Relaxed structures from a DFT study of interstitial H in a stack of monoclinic ZrO2(010) between TiN(001) electrodes with 5.5 more O per nm²

They can include metastable forms and reference structures, such as a clean host or a free molecule. Learned potentials proposed many of the starting structures, and made any amorphous part.

A periodic cell (HN60O124Ti60Zr56), relaxed in HSE06:
301
Lattice="10.6607 0 0 3.6445 10.1684 0 0.5174 -0.2549 30.6042" pbc="T T T"
Ti 4.974 3.649 0.014
Ti 3.356 6.178 0.009
Ti 8.298 9.22 0.014
Ti 9.861 6.656 0.093
Ti 5.81 7.7 0.055
N 6.146 9.852 0.12
N 8.917 0.422 0.217
N 4.842 1.32 0.178
N 11.163 2.316 0.16
N 7.196 3.059 0.202
N 3.036 3.933 0.227
N 5.386 5.64 0.217
N 11.946 6.413 0.17
N 3.66 8.156 0.224
N 10.217 8.948 0.247
N 9.541 4.71 0.277
N 7.84 7.249 0.258
Ti 11.281 2.162 2.149
N 0.352 0.098 2.247
Ti 8.95 0.518 2.217
N 6.864 0.944 2.214
Ti 4.797 1.351 2.201
N 2.719 1.774 2.212
N 9.234 2.613 2.232
N 5.096 3.488 2.186
N 11.639 4.309 2.184
N 7.478 5.163 2.246
N 3.351 6.051 2.198
N 9.891 6.832 2.233
N 5.741 7.737 2.211
Ti 3.669 8.243 2.234
N 12.27 8.553 2.209
N 8.133 9.398 2.171
Ti 6.057 9.925 2.213
Ti 7.201 3.03 2.258
Ti 2.992 3.813 2.268
Ti 9.589 4.681 2.31
Ti 5.381 5.605 2.309
Ti 11.965 6.437 2.29
Ti 7.833 7.27 2.319
Ti 10.207 8.998 2.303
N 4.787 1.356 4.327
Ti 2.716 1.765 4.342
N 11.325 2.198 4.33
N 7.178 3.054 4.334
Ti 5.092 3.477 4.332
N 3.043 3.893 4.338
Ti 11.658 4.273 4.321
Ti 3.365 6.026 4.311
N 11.947 6.424 4.344
Ti 5.743 7.732 4.331
Ti 8.14 9.41 4.292
N 6.049 9.838 4.332
Ti 0.311 0.114 4.396
N 8.93 0.515 4.352
Ti 6.887 0.937 4.373
Ti 9.258 2.602 4.37
N 9.567 4.725 4.36
Ti 7.474 5.16 4.351
N 5.424 5.607 4.354
Ti 9.876 6.849 4.353
N 7.811 7.285 4.373
N 3.667 8.151 4.352
Ti 12.256 8.583 4.369
N 10.196 8.977 4.361
Ti 8.911 0.562 6.45
Ti 4.781 1.309 6.447
N 2.732 1.772 6.438
Ti 7.215 3.05 6.407
N 5.123 3.485 6.449
Ti 3.01 3.886 6.421
Ti 9.606 4.692 6.409
Ti 5.39 5.649 6.402
Ti 11.989 6.399 6.402
Ti 7.796 7.328 6.425
Ti 3.676 8.117 6.439
Ti 10.138 8.987 6.429
N 0.307 0.101 6.513
N 6.856 0.945 6.506
Ti 11.321 2.224 6.486
N 9.258 2.615 6.518
N 11.649 4.306 6.516
N 7.5 5.166 6.469
N 3.357 6.031 6.495
N 9.884 6.834 6.49
N 5.721 7.74 6.51
N 12.26 8.568 6.511
N 8.11 9.411 6.46
Ti 6.077 9.843 6.477
N 4.821 1.467 8.401
N 3.108 3.853 8.422
N 5.443 5.599 8.418
N 11.944 6.467 8.417
N 5.907 9.879 8.432
N 11.362 2.17 8.468
N 7.187 3.058 8.498
Ti 5.108 3.521 8.544
N 9.559 4.707 8.462
N 7.861 7.28 8.51
N 10.165 8.941 8.465
N 8.889 0.581 8.617
Ti 6.887 1.046 8.639
Ti 9.936 6.67 8.624
N 3.642 8.116 8.575
Ti 0.277 0.19 8.696
Ti 7.437 5.165 8.7
Ti 5.654 7.757 8.734
Ti 12.236 8.477 8.655
Ti 11.762 4.254 8.935
Ti 3.338 5.993 8.889
Ti 2.92 1.569 9.032
Ti 9.291 2.734 8.978
Ti 8.333 9.112 9.063
O 3.743 0.313 10.26
O 2.097 5.142 10.321
O 5.074 3.398 10.526
O 10.657 3.562 10.464
O 7.474 5.092 10.527
O 10.152 6.248 10.516
O 6.042 8.088 10.488
O 11.968 8.627 10.548
O 10.716 0.498 10.645
O 6.743 0.867 10.576
O 4.334 6.057 10.604
O 2.472 2.454 10.679
O 8.947 8.581 10.782
O 8.524 2.548 10.91
Zr 8.701 0.353 11.395
Zr 3.522 4.391 11.526
Zr 9.132 4.654 11.534
Zr 6.389 2.528 11.848
Zr 11.522 2.183 11.925
Zr 10.587 7.603 11.959
Zr 7.879 9.786 11.991
Zr 5.306 7.125 12.06
H 3.941 9.448 12.405
O 4.859 1.316 12.805
O 9.101 6.286 12.833
O 10.012 1.107 12.916
O 3.687 6.157 12.94
O 4.167 8.71 12.995
O 12.057 8.856 13.035
O 7.458 1.117 13.129
O 2.269 3.582 13.059
O 10.338 3.628 13.094
O 4.979 3.716 13.126
O 7.661 3.699 13.095
O 2.122 0.976 13.169
O 6.746 8.588 13.164
O 9.41 8.825 13.249
O 11.634 6.319 13.324
O 6.422 6.154 13.389
Zr 3.585 2.311 14.143
Zr 13.257 7.379 14.081
Zr 8.924 2.33 14.155
Zr 8.059 7.292 14.229
Zr 6.24 4.534 14.629
Zr 11.569 4.619 14.581
Zr 5.441 9.664 14.64
Zr 10.771 9.704 14.625
O 3.471 0.579 15.302
O 8.759 0.64 15.37
O 2.527 5.712 15.357
O 7.903 5.655 15.412
O 3.945 8.324 15.566
O 2.141 3.206 15.68
O 4.789 3.199 15.663
O 7.469 3.172 15.727
O 10.149 3.238 15.655
O 9.285 8.279 15.718
O 11.932 8.32 15.701
O 6.612 8.299 15.762
O 0.805 0.627 15.999
O 6.103 0.625 16.006
O 5.252 5.675 16.036
O 10.581 5.697 16.023
Zr 3.555 4.611 16.748
Zr 13.406 9.679 16.748
Zr 8.92 4.581 16.805
Zr 8.075 9.664 16.791
Zr 6.197 2.3 17.231
Zr 11.543 2.316 17.21
Zr 5.351 7.367 17.226
Zr 10.68 7.389 17.219
O 4.491 1.217 17.927
O 9.835 1.226 17.916
O 3.629 6.314 17.913
O 8.984 6.302 17.95
O 2.315 3.685 18.245
O 12.14 8.768 18.241
O 4.98 3.685 18.329
O 7.65 3.678 18.282
O 10.321 3.686 18.325
O 4.143 8.775 18.296
O 6.809 8.762 18.28
O 9.469 8.777 18.338
O 1.827 1.222 18.651
O 7.154 1.217 18.666
O 6.297 6.301 18.674
O 11.633 6.307 18.674
Zr 3.533 2.303 19.378
Zr 8.875 2.288 19.381
Zr 8.019 7.378 19.397
Zr 13.346 7.391 19.377
Zr 6.246 4.584 19.839
Zr 11.578 4.598 19.829
Zr 5.402 9.676 19.825
Zr 10.728 9.676 19.835
O 3.47 0.581 20.525
O 8.802 0.58 20.528
O 2.64 5.665 20.524
O 7.961 5.657 20.538
O 2.136 3.209 20.93
O 4.799 3.203 20.872
O 10.123 3.206 20.862
O 3.956 8.291 20.855
O 6.614 8.288 20.945
O 9.283 8.282 20.874
O 11.949 8.286 20.927
O 7.466 3.205 20.967
O 0.79 0.592 21.259
O 6.137 0.577 21.282
O 5.304 5.658 21.297
O 10.625 5.659 21.288
Zr 3.584 4.584 21.998
Zr 8.913 4.572 22.012
Zr 8.057 9.666 21.998
Zr 13.407 9.674 21.988
Zr 6.195 2.306 22.446
Zr 11.523 2.319 22.431
Zr 10.68 7.381 22.425
Zr 5.358 7.375 22.453
O 4.497 1.208 23.141
O 3.634 6.296 23.148
O 8.959 6.301 23.144
O 9.819 1.215 23.174
O 2.317 3.699 23.485
O 7.665 3.687 23.545
O 10.322 3.696 23.53
O 6.792 8.739 23.486
O 4.117 8.757 23.519
O 9.457 8.76 23.522
O 12.12 8.766 23.46
O 4.991 3.676 23.56
O 1.832 1.217 23.81
O 7.173 1.242 23.87
O 6.282 6.281 23.926
O 11.639 6.3 23.882
Zr 3.518 2.294 24.586
Zr 8.894 2.311 24.637
Zr 7.991 7.336 24.6
Zr 13.319 7.352 24.591
Zr 5.336 9.715 25.029
Zr 10.708 9.693 24.971
Zr 6.272 4.558 25.118
Zr 11.592 4.616 25.092
O 3.353 0.599 25.727
O 7.92 5.7 25.83
O 8.665 0.675 25.857
O 2.61 5.674 25.873
O 3.864 8.287 26.047
O 4.806 3.134 26.095
O 2.172 3.172 26.146
O 10.192 3.271 26.053
O 9.24 8.264 26.068
O 11.908 8.371 26.093
O 6.517 8.335 26.211
O 5.913 0.527 26.334
O 11.277 0.655 26.322
O 7.5 3.229 26.32
O 10.566 5.809 26.434
O 5.197 5.596 26.48
Zr 7.964 9.618 27.167
Zr 13.341 9.655 27.227
Zr 3.595 4.43 27.301
Zr 9.068 4.655 27.289
Zr 6.173 2.119 27.568
Zr 5.126 7.323 27.551
Zr 10.61 7.63 27.619
Zr 11.556 2.254 27.651
O 4.425 1.06 28.383
O 4.218 8.936 28.47
O 10.039 3.321 28.595
O 2.054 3.796 28.647
O 2.038 0.885 28.742
O 7.391 1.026 28.733
O 10.187 0.964 28.676
O 5.241 3.485 28.733
O 3.897 5.995 28.681
O 12.26 8.409 28.651
O 9.146 8.745 28.66
O 7.803 4.834 28.81
O 6.536 7.565 28.849
O 10.182 6.176 28.854
Ti 0.686 -0.063 29.925
Ti 3.412 1.162 30.061
Ti 9.786 2.521 30.306
Ti 7.371 0.824 30.51
Ti 12.321 4.032 30.542
Ti 7.929 4.923 30.573
Ti 12.644 8.317 30.586

A periodic cell (HN60O124Ti60Zr56), relaxed in HSE06:
301
Lattice="10.6607 0 0 3.6445 10.1684 0 0.5174 -0.2549 30.6042" pbc="T T T"
Ti 4.971 3.661 0.01
Ti 3.352 6.186 -0.001
Ti 5.803 7.713 0.047
Ti 9.856 6.669 0.078
N 6.145 9.863 0.109
N 8.908 0.437 0.213
N 4.841 1.336 0.167
N 11.14 2.337 0.154
N 7.187 3.069 0.195
N 3.028 3.947 0.211
N 5.378 5.655 0.202
N 11.935 6.43 0.16
N 7.835 7.261 0.245
N 3.648 8.173 0.213
N 10.212 8.955 0.243
N 9.529 4.725 0.272
N 0.345 0.109 2.239
Ti 8.933 0.543 2.197
N 6.862 0.958 2.204
Ti 4.789 1.352 2.208
N 2.709 1.79 2.194
Ti 11.271 2.189 2.152
N 9.222 2.63 2.242
Ti 7.199 3.027 2.248
N 5.085 3.512 2.172
Ti 2.976 3.825 2.243
N 11.629 4.325 2.166
N 7.466 5.185 2.236
N 3.343 6.069 2.181
N 9.884 6.847 2.226
N 5.731 7.759 2.193
Ti 3.662 8.27 2.215
N 12.265 8.568 2.201
N 8.127 9.413 2.155
Ti 6.059 9.941 2.198
Ti 9.584 4.682 2.287
Ti 5.37 5.622 2.294
Ti 11.955 6.448 2.274
Ti 7.832 7.308 2.307
Ti 10.203 9.035 2.289
N 8.923 0.531 4.333
N 4.777 1.379 4.314
Ti 2.708 1.783 4.322
N 11.32 2.212 4.308
N 7.157 3.074 4.306
Ti 5.092 3.522 4.317
N 3.037 3.915 4.32
Ti 11.654 4.291 4.296
N 9.56 4.746 4.331
Ti 7.466 5.188 4.327
N 5.414 5.628 4.343
Ti 3.357 6.048 4.283
N 11.941 6.441 4.328
Ti 5.726 7.736 4.304
N 3.66 8.168 4.34
N 10.187 8.988 4.341
Ti 8.121 9.416 4.277
N 6.041 9.858 4.319
Ti 0.31 0.129 4.378
Ti 6.876 0.948 4.369
Ti 9.235 2.624 4.422
Ti 9.87 6.848 4.352
N 7.802 7.303 4.361
Ti 12.263 8.603 4.363
Ti 8.901 0.484 6.425
Ti 4.735 1.314 6.404
N 2.723 1.8 6.413
Ti 11.39 2.247 6.436
Ti 7.139 3.107 6.366
N 5.106 3.511 6.435
Ti 3.016 3.944 6.436
N 11.642 4.333 6.449
Ti 9.627 4.767 6.382
N 7.496 5.178 6.444
Ti 5.37 5.682 6.397
Ti 12.012 6.432 6.399
Ti 7.774 7.361 6.412
Ti 3.681 8.12 6.449
Ti 10.114 8.978 6.407
N 8.098 9.422 6.446
N 0.299 0.133 6.492
N 6.841 0.957 6.482
N 9.235 2.635 6.502
N 3.358 6.053 6.462
N 9.881 6.851 6.474
N 5.717 7.755 6.497
N 12.252 8.587 6.502
Ti 6.067 9.836 6.462
N 4.803 1.484 8.389
N 11.368 2.22 8.441
N 3.084 3.929 8.413
N 5.428 5.631 8.424
N 11.95 6.495 8.414
N 10.171 8.956 8.45
N 5.898 9.893 8.43
Ti 9.159 2.714 8.466
N 7.142 3.094 8.457
N 9.591 4.703 8.465
N 7.86 7.281 8.495
N 8.883 0.545 8.624
Ti 6.815 1.035 8.596
Ti 5.156 3.535 8.555
Ti 9.96 6.647 8.581
N 3.645 8.117 8.557
Ti 0.31 0.272 8.674
Ti 7.437 5.188 8.715
Ti 12.227 8.553 8.657
Ti 5.642 7.766 8.78
Ti 3.325 5.978 8.942
Ti 2.966 1.552 9.065
Ti 11.736 4.188 9.056
Ti 8.345 9.079 9.081
O 3.779 0.28 10.271
O 2.147 5.172 10.336
O 6.72 0.913 10.514
O 5.109 3.435 10.534
O 7.521 5.108 10.508
O 10.18 6.24 10.508
O 6.072 8.095 10.492
O 10.791 0.614 10.553
O 10.824 3.64 10.643
O 4.309 6.136 10.619
O 11.973 8.677 10.58
O 2.521 2.449 10.671
O 9.002 8.54 10.758
O 8.515 2.574 10.958
Zr 8.775 0.541 11.163
Zr 9.173 4.594 11.517
Zr 3.574 4.416 11.571
Zr 6.4 2.514 11.89
Zr 10.683 7.531 11.914
Zr 11.572 2.151 11.952
Zr 7.987 9.753 11.991
Zr 5.301 7.198 12.132
O 4.884 1.284 12.832
O 9.171 6.228 12.836
O 9.984 1.048 12.855
O 3.765 6.016 12.986
O 7.465 1.075 13.124
O 2.297 3.575 13.071
O 5.011 3.669 13.147
O 7.671 3.688 13.12
O 2.124 0.98 13.222
O 10.348 3.566 13.151
O 4.263 8.521 13.23
O 6.855 8.594 13.165
O 9.564 8.771 13.213
O 12.308 8.885 13.204
H 13.009 9.577 13.194
O 11.723 6.358 13.334
O 6.454 6.158 13.401
Zr 8.919 2.296 14.149
Zr 3.589 2.277 14.17
Zr 8.12 7.241 14.212
Zr 13.432 7.273 14.184
Zr 6.249 4.532 14.641
Zr 11.577 4.589 14.591
Zr 5.426 9.599 14.624
Zr 10.768 9.69 14.684
O 3.494 0.551 15.315
O 8.776 0.616 15.375
O 7.92 5.633 15.42
O 2.544 5.651 15.417
O 2.144 3.17 15.691
O 4.802 3.177 15.689
O 7.477 3.153 15.736
O 10.156 3.208 15.677
O 3.939 8.264 15.734
O 9.286 8.274 15.709
O 6.611 8.264 15.766
O 11.931 8.304 15.756
O 0.803 0.582 16.004
O 6.118 0.606 16.031
O 10.584 5.682 16.011
O 5.258 5.659 16.052
Zr 8.933 4.549 16.81
Zr 3.581 4.565 16.796
Zr 8.06 9.641 16.792
Zr 13.401 9.651 16.79
Zr 6.207 2.286 17.246
Zr 11.547 2.274 17.209
Zr 5.352 7.359 17.243
Zr 10.689 7.363 17.235
O 4.498 1.196 17.94
O 9.843 1.203 17.939
O 3.653 6.273 17.961
O 8.995 6.272 17.959
O 2.322 3.651 18.264
O 4.991 3.661 18.349
O 7.657 3.656 18.292
O 10.33 3.661 18.335
O 6.81 8.742 18.29
O 9.475 8.749 18.343
O 12.142 8.746 18.285
O 4.141 8.751 18.354
O 1.835 1.191 18.661
O 7.163 1.194 18.676
O 6.315 6.276 18.689
O 11.649 6.277 18.675
Zr 3.538 2.271 19.392
Zr 8.88 2.269 19.393
Zr 8.026 7.355 19.398
Zr 13.357 7.364 19.399
Zr 11.582 4.571 19.836
Zr 5.403 9.654 19.844
Zr 10.732 9.653 19.841
Zr 6.254 4.572 19.852
O 3.471 0.562 20.544
O 8.8 0.564 20.546
O 2.634 5.643 20.548
O 7.967 5.641 20.552
O 2.138 3.186 20.942
O 4.802 3.184 20.886
O 10.128 3.187 20.873
O 3.958 8.266 20.89
O 9.288 8.264 20.882
O 11.952 8.266 20.944
O 7.471 3.188 20.977
O 6.619 8.266 20.954
O 0.788 0.575 21.27
O 6.137 0.561 21.288
O 5.305 5.642 21.306
O 10.626 5.642 21.291
Zr 3.587 4.565 22.006
Zr 8.917 4.557 22.018
Zr 8.063 9.647 22.004
Zr 13.405 9.659 21.998
Zr 6.196 2.289 22.447
Zr 11.524 2.303 22.436
Zr 10.682 7.363 22.427
Zr 5.357 7.362 22.457
O 4.503 1.189 23.153
O 9.824 1.2 23.188
O 3.641 6.277 23.164
O 8.965 6.285 23.153
O 2.318 3.686 23.494
O 10.325 3.683 23.537
O 4.117 8.742 23.533
O 6.792 8.728 23.492
O 9.459 8.744 23.527
O 12.12 8.755 23.471
O 4.994 3.66 23.566
O 7.666 3.676 23.553
O 1.84 1.202 23.811
O 7.18 1.229 23.871
O 6.288 6.267 23.927
O 11.646 6.286 23.884
Zr 3.522 2.281 24.587
Zr 8.896 2.302 24.638
Zr 7.991 7.325 24.597
Zr 13.323 7.342 24.593
Zr 5.336 9.707 25.029
Zr 10.709 9.686 24.968
Zr 6.271 4.549 25.116
Zr 11.595 4.606 25.091
O 3.349 0.592 25.736
O 7.916 5.695 25.834
O 8.66 0.672 25.865
O 2.608 5.667 25.881
O 4.805 3.128 26.096
O 2.174 3.165 26.147
O 10.191 3.268 26.057
O 3.862 8.282 26.054
O 9.238 8.255 26.07
O 11.91 8.366 26.095
O 6.516 8.326 26.206
O 5.909 0.519 26.332
O 11.274 0.653 26.321
O 7.499 3.225 26.324
O 10.563 5.805 26.43
O 5.197 5.591 26.48
Zr 7.96 9.607 27.163
Zr 13.34 9.656 27.223
Zr 3.594 4.427 27.3
Zr 9.059 4.655 27.282
Zr 5.125 7.319 27.546
Zr 6.167 2.115 27.561
Zr 11.553 2.259 27.643
Zr 10.611 7.626 27.606
O 4.421 1.052 28.379
O 4.223 8.946 28.467
O 10.034 3.327 28.592
O 2.044 3.805 28.64
O 2.032 0.9 28.746
O 7.391 1.031 28.728
O 10.183 0.971 28.674
O 5.236 3.484 28.725
O 3.892 6.001 28.677
O 12.258 8.413 28.65
O 9.153 8.747 28.657
O 7.801 4.844 28.808
O 10.179 6.178 28.849
O 6.537 7.583 28.838
Ti 0.693 -0.055 29.914
Ti 3.424 1.174 30.052
Ti 9.778 2.517 30.284
Ti 7.354 0.842 30.504
Ti 12.309 4.038 30.536
Ti 7.92 4.939 30.572
Ti 12.639 8.328 30.57
Ti 8.806 8.971 30.598
